Relaxed structures: Fm-3m Ag(100) on I4/mcm TiSb2(110)

10 cells of Ag(100) on 3 of TiSb2(110), with [01-1] along [001]; the film is strained by +0.2% and −1.9% in the plane and +1.2% along its normal. The learned potential PET-MAD placed the film on the substrate, for up to three pairs of terminations. DFT then relaxed up to 6 Å on each side of the interface, with the rest of the substrate held and the rest of the film rigid, and the same atoms of each slab alone.

The interface (Ag60Sb36Ti18), relaxed in r2SCAN+rVV10:
114
Lattice="3.0215 4.9327 0 -13.5898 4.9327 0 0 0 38.4" pbc="T T F"
Sb -0.728 0.448 6.768
Sb -3.313 2.032 6.77
Sb -8.78 5.381 6.768
Sb -3.243 5.381 6.768
Sb -11.365 6.965 6.77
Sb -5.828 6.965 6.77
Sb -6.031 3.709 8.059
Sb -0.494 3.709 8.059
Sb -8.546 8.642 8.059
Ti 0.753 1.233 9.145
Ti -8.807 3.698 9.145
Ti -3.27 3.698 9.145
Ti -7.299 6.166 9.145
Ti -1.762 6.166 9.145
Ti -11.322 8.631 9.145
Sb -2.012 1.234 9.986
Sb -10.065 6.167 9.986
Sb -4.528 6.167 9.986
Sb -4.816 2.95 11.473
Sb 0.721 2.95 11.473
Sb -7.263 4.449 11.473
Sb -1.726 4.449 11.473
Sb -7.332 7.883 11.473
Sb -9.778 9.381 11.473
Sb -2.013 1.233 12.907
Sb -10.066 6.166 12.907
Sb -4.529 6.166 12.907
Ti 0.755 1.233 13.834
Ti -8.808 3.7 13.834
Ti -3.271 3.699 13.834
Ti 2.266 3.7 13.834
Ti -7.297 6.166 13.834
Ti -1.76 6.166 13.834
Sb -6.035 3.7 14.766
Sb -0.501 3.703 14.812
Sb -8.557 8.637 14.766
Sb -8.85 5.413 16.14
Sb -5.751 6.91 16.14
Sb -0.783 0.479 16.192
Sb -3.246 1.986 16.194
Sb -3.303 5.399 16.179
Sb -11.305 6.915 16.178
Sb -6.043 3.707 17.707
Sb -8.547 8.635 17.707
Sb -0.505 3.697 17.871
Ti -8.824 3.688 18.45
Ti -7.303 6.146 18.448
Ti -1.803 6.176 18.535
Ti -11.297 8.605 18.538
Ti -3.323 3.726 18.562
Ti -12.788 6.135 18.554
Sb -1.996 1.262 19.32
Sb -9.975 6.183 19.274
Sb -4.559 6.252 19.278
Ag 0.639 2.895 21.004
Ag -1.713 4.356 20.993
Ag -6.173 3.017 21.059
Ag -9.103 8.186 21.074
Ag -8.397 4.677 21.208
Ag -6.609 6.969 21.21
Ag -3.607 2.067 21.318
Ag 2.477 5.113 21.312
Ag -4.325 5.047 21.585
Ag -11.144 5.815 21.582
Ag -1.358 2.287 23.213
Ag 0.151 4.752 23.229
Ag -10.284 3.907 23.384
Ag -6.425 4.939 23.379
Ag -2.376 5.975 23.386
Ag -8.812 6.459 23.372
Ag -4.822 7.412 23.368
Ag -11.206 7.979 23.386
Ag -3.918 3.453 23.644
Ag -12.75 5.459 23.638
Ag -3.443 1.525 25.511
Ag 0.451 2.581 25.478
Ag -5.931 2.996 25.515
Ag -1.914 4.034 25.479
Ag -8.334 4.471 25.464
Ag 1.931 5.011 25.511
Ag -4.395 5.49 25.484
Ag -10.717 5.965 25.485
Ag -6.809 6.93 25.466
Ag -9.22 8.398 25.515
Ag -1.517 2.027 27.561
Ag -3.932 3.506 27.561
Ag -10.275 4 27.561
Ag -0.006 4.493 27.561
Ag -6.348 4.986 27.561
Ag -12.691 5.48 27.561
Ag -2.422 5.973 27.561
Ag -8.764 6.466 27.561
Ag -4.838 7.453 27.561
Ag -11.18 7.946 27.561
Ag -3.483 1.531 29.633
Ag 0.443 2.518 29.633
Ag -5.899 3.011 29.633
Ag -1.973 3.998 29.633
Ag -8.315 4.491 29.633
Ag 1.954 4.984 29.633
Ag -4.388 5.477 29.633
Ag -10.731 5.971 29.633
Ag -6.804 6.957 29.633
Ag -9.22 8.437 29.633
Ag -1.52 2.026 31.665
Ag -3.936 3.506 31.665
Ag -10.279 3.999 31.665
Ag -0.01 4.493 31.665
Ag -6.352 4.986 31.665
Ag -12.694 5.479 31.665
Ag -2.426 5.972 31.665
Ag -8.768 6.466 31.665
Ag -4.841 7.452 31.665
Ag -11.184 7.945 31.665

The strained slab of Fm-3m Ag(100) alone (Ag60), relaxed in r2SCAN+rVV10:
60
Lattice="3.0215 4.9327 0 -13.5898 4.9327 0 0 0 24" pbc="T T F"
Ag -3.479 1.533 6.863
Ag 0.447 2.519 6.863
Ag -5.895 3.013 6.863
Ag -1.968 3.999 6.863
Ag -8.311 4.492 6.863
Ag 1.958 4.986 6.863
Ag -4.384 5.479 6.863
Ag -10.727 5.972 6.863
Ag -6.8 6.959 6.863
Ag -9.216 8.439 6.863
Ag -1.516 2.025 8.896
Ag -3.931 3.505 8.896
Ag -10.274 3.998 8.896
Ag -0.005 4.491 8.896
Ag -6.347 4.984 8.896
Ag -12.69 5.478 8.896
Ag -2.421 5.971 8.896
Ag -8.763 6.464 8.896
Ag -4.836 7.451 8.896
Ag -11.179 7.944 8.896
Ag -3.478 1.531 10.967
Ag 0.449 2.517 10.967
Ag -5.894 3.011 10.967
Ag -1.967 3.997 10.967
Ag -8.309 4.491 10.967
Ag 1.959 4.984 10.967
Ag -4.383 5.477 10.967
Ag -10.725 5.97 10.967
Ag -6.799 6.957 10.967
Ag -9.214 8.437 10.967
Ag -1.514 2.024 13.033
Ag -3.929 3.504 13.033
Ag -10.272 3.997 13.033
Ag -0.003 4.491 13.033
Ag -6.345 4.984 13.033
Ag -12.688 5.477 13.033
Ag -2.419 5.97 13.033
Ag -8.761 6.464 13.033
Ag -4.834 7.45 13.033
Ag -11.177 7.944 13.033
Ag -3.48 1.529 15.105
Ag 0.446 2.515 15.105
Ag -5.896 3.009 15.105
Ag -1.97 3.995 15.105
Ag -8.312 4.488 15.105
Ag 1.957 4.982 15.105
Ag -4.385 5.475 15.105
Ag -10.728 5.968 15.105
Ag -6.801 6.955 15.105
Ag -9.217 8.434 15.105
Ag -1.517 2.024 17.137
Ag -3.933 3.504 17.137
Ag -10.276 3.997 17.137
Ag -0.007 4.49 17.137
Ag -6.349 4.983 17.137
Ag -12.691 5.477 17.137
Ag -2.422 5.97 17.137
Ag -8.765 6.463 17.137
Ag -4.838 7.45 17.137
Ag -11.181 7.943 17.137

The interface (Ag60Sb36Ti18), relaxed in r2SCAN+rVV10:
114
Lattice="3.0215 4.9327 0 -13.5898 4.9327 0 0 0 38.4" pbc="T T F"
Sb -2.019 1.229 6.562
Sb -10.072 6.162 6.562
Sb -4.534 6.162 6.562
Ti 0.752 1.236 7.592
Ti -8.807 3.7 7.59
Ti -3.27 3.7 7.59
Ti 2.267 3.7 7.59
Ti -7.3 6.169 7.592
Ti -1.763 6.169 7.592
Sb -6.038 3.705 8.091
Sb -0.501 3.705 8.091
Sb -8.554 8.638 8.091
Sb -0.799 0.496 9.86
Sb -3.225 1.982 9.859
Sb -8.852 5.428 9.86
Sb -3.315 5.428 9.86
Sb -11.278 6.915 9.859
Sb -5.741 6.915 9.859
Sb -6.039 3.702 11.239
Sb -0.501 3.702 11.239
Sb -8.554 8.635 11.239
Ti 0.755 1.233 12.182
Ti -8.808 3.7 12.182
Ti -3.271 3.699 12.182
Ti 2.266 3.699 12.182
Ti -7.297 6.166 12.182
Ti -1.76 6.166 12.182
Sb -2.013 1.233 13.109
Sb -10.066 6.166 13.109
Sb -4.529 6.166 13.109
Sb -4.821 2.953 14.539
Sb 0.718 2.951 14.531
Sb -7.258 4.446 14.542
Sb -1.724 4.448 14.534
Sb -7.327 7.88 14.542
Sb -9.768 9.376 14.532
Sb -2.011 1.233 15.997
Sb -10.059 6.162 16.008
Sb -4.525 6.165 16.024
Ti -8.796 3.694 16.89
Ti -3.275 3.703 16.876
Ti -12.828 6.161 16.866
Ti -7.285 6.16 16.888
Ti -1.764 6.17 16.875
Ti -11.317 8.629 16.865
Sb -0.498 3.697 17.851
Sb -8.55 8.629 17.895
Sb -6.034 3.7 17.968
Sb -0.778 0.479 19.179
Sb -3.224 1.972 19.16
Sb -8.839 5.426 19.189
Sb -11.319 6.935 19.216
Sb -3.218 5.368 19.28
Sb -5.784 6.939 19.273
Ag -6.634 2.422 21.542
Ag -5.172 4.809 21.538
Ag -0.275 1.915 21.604
Ag -2.713 3.395 21.566
Ag -9.071 3.86 21.569
Ag 1.2 4.326 21.607
Ag -11.496 5.323 21.616
Ag -1.229 5.824 21.572
Ag -7.548 6.344 21.57
Ag -9.946 7.854 21.607
Ag -2.277 1.408 23.63
Ag -4.692 2.882 23.63
Ag -0.757 3.867 23.624
Ag -7.089 4.35 23.626
Ag -3.186 5.35 23.632
Ag -9.499 5.836 23.642
Ag -5.585 6.82 23.628
Ag -8.003 8.309 23.637
Ag -11.921 7.316 23.676
Ag -10.423 9.793 23.677
Ag -0.311 1.898 25.714
Ag -2.721 3.375 25.701
Ag -9.056 3.863 25.702
Ag 1.2 4.366 25.715
Ag -5.135 4.853 25.711
Ag -11.468 5.345 25.719
Ag -1.211 5.84 25.699
Ag -7.545 6.33 25.702
Ag -3.625 7.316 25.711
Ag -9.959 7.809 25.721
Ag -2.266 1.4 27.776
Ag -4.681 2.88 27.776
Ag -0.755 3.866 27.776
Ag -7.097 4.36 27.776
Ag -3.171 5.346 27.776
Ag -9.513 5.839 27.776
Ag -5.587 6.826 27.776
Ag -11.929 7.319 27.776
Ag -8.002 8.306 27.776
Ag -10.418 9.785 27.776
Ag -0.306 1.891 29.848
Ag -2.722 3.371 29.848
Ag -9.064 3.864 29.848
Ag 1.205 4.357 29.848
Ag -5.138 4.851 29.848
Ag -11.48 5.344 29.848
Ag -1.211 5.837 29.848
Ag -7.553 6.33 29.848
Ag -3.627 7.317 29.848
Ag -9.969 7.81 29.848
Ag -2.269 1.399 31.881
Ag -4.685 2.879 31.881
Ag -0.759 3.866 31.881
Ag -7.101 4.359 31.881
Ag -3.175 5.346 31.881
Ag -9.517 5.839 31.881
Ag -5.59 6.825 31.881
Ag -11.933 7.319 31.881
Ag -8.006 8.305 31.881
Ag -10.422 9.785 31.881
